Relaxed structures: F-43m NbFeSb(110) on Fm-3m HfO2(110)

3 cells of NbFeSb(110) on 4 of HfO2(110), with [1-1-2] along [1-10]; the film is strained by −1.6% and −1.6% in the plane and +1.4% along its normal. The learned potential PET-MAD placed the film on the substrate, for up to three pairs of terminations. DFT then relaxed up to 6 Å on each side of the interface, with the rest of the substrate held and the rest of the film rigid, and the same atoms of each slab alone.

The interface (33 Fe, 44 Hf, 33 Nb, 88 O and 33 Sb atoms), relaxed in r2SCAN+rVV10:
231
Lattice="7.1247 0 0 0 10.0759 0 0 0 56" pbc="T T F"
O 1.782 1.212 7.046
O 5.344 1.212 7.046
O 1.782 3.824 7.043
O 5.344 3.824 7.043
O 1.782 6.25 7.046
O 5.344 6.25 7.046
O 1.782 8.862 7.043
O 5.344 8.862 7.043
Hf 0.001 5.034 7.301
Hf 3.563 5.034 7.301
Hf 0.001 10.072 7.301
Hf 3.563 10.072 7.301
Hf 1.783 2.517 8.698
Hf 5.345 2.517 8.698
Hf 1.783 7.554 8.698
Hf 5.345 7.554 8.698
O 0.001 1.262 8.87
O 3.563 1.262 8.87
O 0.002 3.763 8.869
O 3.564 3.763 8.869
O 0.001 6.3 8.87
O 3.563 6.3 8.87
O 0.002 8.801 8.869
O 3.564 8.801 8.869
O 1.782 3.783 10.65
O 5.344 3.783 10.65
O 1.782 8.821 10.65
O 5.344 8.821 10.65
Hf 3.561 0 10.722
Hf 7.124 0 10.722
O 1.782 1.262 10.65
O 5.344 1.262 10.65
Hf 3.561 5.038 10.722
Hf 7.124 5.038 10.722
O 1.782 6.3 10.65
O 5.344 6.3 10.65
O 0 1.259 12.436
O 3.562 1.259 12.436
Hf 1.781 2.519 12.436
Hf 5.343 2.519 12.436
O 0 3.779 12.436
O 3.562 3.779 12.436
O 0 6.297 12.436
O 3.562 6.297 12.436
Hf 1.781 7.557 12.436
Hf 5.343 7.557 12.436
O 0 8.816 12.436
O 3.562 8.816 12.436
Hf 0 0 14.217
Hf 3.562 0 14.217
O 1.781 1.259 14.217
O 5.343 1.259 14.217
O 1.781 3.779 14.217
O 5.343 3.779 14.217
Hf 0 5.038 14.217
Hf 3.562 5.038 14.217
O 1.781 6.297 14.217
O 5.343 6.297 14.217
O 1.781 8.816 14.217
O 5.343 8.816 14.217
O 0 1.259 15.998
O 3.562 1.259 15.998
Hf 1.781 2.519 15.998
Hf 5.343 2.519 15.998
O 0 3.779 15.998
O 3.562 3.779 15.998
O 0 6.297 15.998
O 3.562 6.297 15.998
Hf 1.781 7.557 15.998
Hf 5.343 7.557 15.998
O 0 8.816 15.998
O 3.562 8.816 15.998
Hf 0 0 17.779
Hf 3.562 0 17.779
O 1.781 1.259 17.779
O 5.343 1.259 17.779
O 1.781 3.779 17.779
O 5.343 3.779 17.779
Hf 0 5.038 17.779
Hf 3.562 5.038 17.779
O 1.781 6.297 17.779
O 5.343 6.297 17.779
O 1.781 8.816 17.779
O 5.343 8.816 17.779
O 0 1.259 19.56
O 3.562 1.259 19.56
Hf 1.781 2.519 19.56
Hf 5.343 2.519 19.56
O 0 3.779 19.56
O 3.562 3.779 19.56
O 0 6.297 19.56
O 3.562 6.297 19.56
Hf 1.781 7.557 19.56
Hf 5.343 7.557 19.56
O 0 8.816 19.56
O 3.562 8.816 19.56
O 5.386 3.742 21.224
O 1.727 1.189 21.316
O 5.293 1.197 21.307
O 5.386 6.247 21.339
O 1.756 8.753 21.258
Hf 7.109 10.069 21.329
Hf 3.48 0.033 21.404
Hf 0.001 5.046 21.35
Hf 3.638 5.067 21.358
O 1.837 6.253 21.377
O 1.819 3.739 21.47
O 5.279 8.773 21.513
O 7.04 1.354 22.985
O 3.481 1.645 23.017
Hf 5.315 2.552 22.974
Hf 1.826 7.617 23.047
O 0.065 6.401 23.09
Hf 1.61 2.484 23.203
O 3.659 6.666 23.158
O 0.166 8.926 23.223
O 6.922 3.894 23.288
O 4.136 4.25 23.255
Hf 5.501 7.607 23.285
O 3.037 9.246 23.318
O 1.96 4.018 24.499
O 5.184 9.071 24.644
O 1.66 1.112 24.795
O 5.312 1.579 24.777
Hf 6.923 0.164 24.854
Hf 0.293 5.221 24.876
Hf 3.551 5.321 24.88
Hf 3.654 0.411 24.958
O 5.543 6.27 25.038
O 1.831 6.605 24.977
O 0.596 8.8 26.033
O 4.474 4.182 26.216
Fe 1.113 7.216 27.175
Nb 5.906 6.33 27.263
Sb 3.661 8.076 27.433
Sb 6.076 1.38 27.519
Fe 6.004 4.032 27.485
Fe 3.603 0.568 27.615
Nb 3.639 2.993 27.622
Sb 1.306 4.658 27.579
Nb 1.353 9.875 27.567
Sb 0.085 8.009 29.495
Fe 0.124 0.491 29.642
Nb 0.099 3.038 29.647
Sb 4.885 4.734 29.631
Nb 2.489 6.404 29.587
Fe 4.805 7.23 29.603
Nb 4.865 9.73 29.62
Sb 2.492 1.355 29.728
Fe 2.491 3.885 29.674
Sb 6.056 1.332 31.743
Fe 6.045 3.876 31.731
Sb 1.306 4.715 31.749
Nb 6.05 6.403 31.721
Fe 1.273 7.237 31.682
Sb 3.677 8.061 31.737
Nb 1.286 9.72 31.734
Fe 3.672 0.506 31.772
Nb 3.687 3.037 31.765
Fe 0.104 0.514 33.856
Sb 2.496 1.343 33.856
Nb 0.111 3.03 33.855
Fe 2.479 3.873 33.856
Sb 4.871 4.702 33.856
Nb 2.486 6.388 33.855
Fe 4.854 7.232 33.856
Sb 0.121 8.06 33.856
Nb 4.861 9.747 33.855
Fe 3.666 0.514 35.974
Sb 6.059 1.343 35.974
Nb 3.673 3.03 35.973
Fe 6.041 3.873 35.974
Sb 1.309 4.702 35.974
Nb 6.048 6.388 35.973
Fe 1.292 7.232 35.974
Sb 3.684 8.06 35.974
Nb 1.298 9.747 35.973
Fe 0.104 0.514 38.092
Sb 2.496 1.343 38.092
Nb 0.111 3.03 38.091
Fe 2.479 3.873 38.092
Sb 4.871 4.702 38.092
Nb 2.486 6.388 38.091
Fe 4.854 7.232 38.092
Sb 0.121 8.06 38.092
Nb 4.861 9.747 38.091
Fe 3.666 0.514 40.21
Sb 6.059 1.343 40.21
Nb 3.673 3.03 40.209
Fe 6.041 3.873 40.21
Sb 1.309 4.702 40.21
Nb 6.048 6.388 40.209
Fe 1.292 7.232 40.21
Sb 3.684 8.06 40.21
Nb 1.298 9.747 40.209
Fe 0.104 0.514 42.328
Sb 2.496 1.343 42.328
Nb 0.111 3.03 42.327
Fe 2.479 3.873 42.328
Sb 4.871 4.702 42.328
Nb 2.486 6.388 42.327
Fe 4.854 7.232 42.328
Sb 0.121 8.06 42.328
Nb 4.861 9.747 42.327
Fe 3.676 0.506 44.409
Nb 3.683 3.024 44.416
Fe 6.051 3.865 44.409
Nb 6.058 6.382 44.416
Fe 1.301 7.223 44.409
Nb 1.308 9.741 44.416
Sb 6.067 1.335 44.474
Sb 1.317 4.693 44.474
Sb 3.692 8.052 44.474
Sb 2.495 1.342 46.497
Sb 4.87 4.7 46.497
Sb 0.12 8.059 46.497
Fe 0.141 0.486 46.565
Nb 0.118 3.024 46.634
Fe 2.516 3.845 46.565
Nb 2.493 6.382 46.634
Fe 4.891 7.204 46.565
Nb 4.868 9.741 46.634
Fe 3.663 0.514 48.505
Fe 6.038 3.873 48.505
Fe 1.288 7.231 48.505
Nb 3.718 2.997 48.568
Nb 6.093 6.355 48.568
Nb 1.343 9.714 48.568
Sb 6.118 1.294 48.862
Sb 1.368 4.653 48.862
Sb 3.743 8.011 48.862

The strained slab of F-43m NbFeSb(110) alone (33 Fe, 33 Nb and 33 Sb atoms), relaxed in r2SCAN+rVV10:
99
Lattice="7.1247 0 0 0 10.0759 0 0 0 34.56" pbc="T T F"
Sb 5.865 1.477 6.502
Sb 1.115 4.836 6.502
Sb 3.49 8.194 6.502
Nb 3.434 3.202 6.827
Nb 5.809 6.56 6.827
Nb 1.059 9.919 6.827
Fe 3.395 0.706 6.854
Fe 5.77 4.064 6.854
Fe 1.02 7.423 6.854
Nb 6.937 3.235 8.734
Nb 2.187 6.593 8.734
Nb 4.562 9.952 8.734
Fe 6.989 0.678 8.77
Fe 2.24 4.037 8.77
Fe 4.614 7.395 8.77
Sb 2.206 1.545 8.879
Sb 4.581 4.904 8.879
Sb 6.956 8.263 8.879
Fe 3.403 0.695 10.943
Sb 5.806 1.516 10.901
Fe 5.778 4.053 10.943
Sb 1.056 4.874 10.901
Fe 1.028 7.412 10.943
Sb 3.431 8.233 10.901
Nb 3.422 3.204 10.953
Nb 5.797 6.563 10.953
Nb 1.047 9.921 10.953
Fe 6.969 0.694 13.045
Sb 2.237 1.522 13.046
Nb 6.976 3.209 13.044
Fe 2.22 4.052 13.045
Sb 4.612 4.881 13.046
Nb 2.226 6.567 13.044
Fe 4.594 7.411 13.045
Sb 6.987 8.239 13.046
Nb 4.601 9.926 13.044
Fe 3.407 0.694 15.163
Sb 5.799 1.522 15.164
Nb 3.414 3.209 15.162
Fe 5.782 4.052 15.163
Sb 1.049 4.881 15.164
Nb 5.789 6.567 15.162
Fe 1.032 7.411 15.163
Sb 3.424 8.239 15.164
Nb 1.039 9.926 15.162
Fe 6.969 0.694 17.281
Sb 2.237 1.522 17.282
Nb 6.976 3.209 17.28
Fe 2.22 4.052 17.281
Sb 4.612 4.881 17.282
Nb 2.226 6.567 17.28
Fe 4.594 7.411 17.281
Sb 6.987 8.239 17.282
Nb 4.601 9.926 17.28
Fe 3.407 0.694 19.399
Sb 5.799 1.522 19.4
Nb 3.414 3.209 19.398
Fe 5.782 4.052 19.399
Sb 1.049 4.881 19.4
Nb 5.789 6.567 19.398
Fe 1.032 7.411 19.399
Sb 3.424 8.239 19.4
Nb 1.039 9.926 19.398
Fe 6.969 0.694 21.517
Sb 2.237 1.522 21.518
Nb 6.976 3.209 21.516
Fe 2.22 4.052 21.517
Sb 4.612 4.881 21.518
Nb 2.226 6.567 21.516
Fe 4.594 7.411 21.517
Sb 6.987 8.239 21.518
Nb 4.601 9.926 21.516
Fe 3.416 0.685 23.599
Nb 3.424 3.203 23.605
Fe 5.791 4.044 23.599
Nb 5.799 6.562 23.605
Fe 1.041 7.403 23.599
Nb 1.049 9.92 23.605
Sb 5.807 1.514 23.663
Sb 1.058 4.873 23.663
Sb 3.432 8.231 23.663
Sb 2.236 1.521 25.687
Sb 4.611 4.88 25.687
Sb 6.985 8.238 25.687
Fe 7.006 0.666 25.755
Nb 6.984 3.203 25.823
Fe 2.256 4.024 25.755
Nb 2.234 6.562 25.823
Fe 4.631 7.383 25.755
Nb 4.609 9.921 25.823
Fe 3.404 0.693 27.695
Fe 5.779 4.052 27.695
Fe 1.029 7.41 27.695
Nb 3.459 3.176 27.758
Nb 5.833 6.535 27.758
Nb 1.084 9.893 27.758
Sb 5.858 1.474 28.051
Sb 1.109 4.832 28.051
Sb 3.483 8.191 28.051
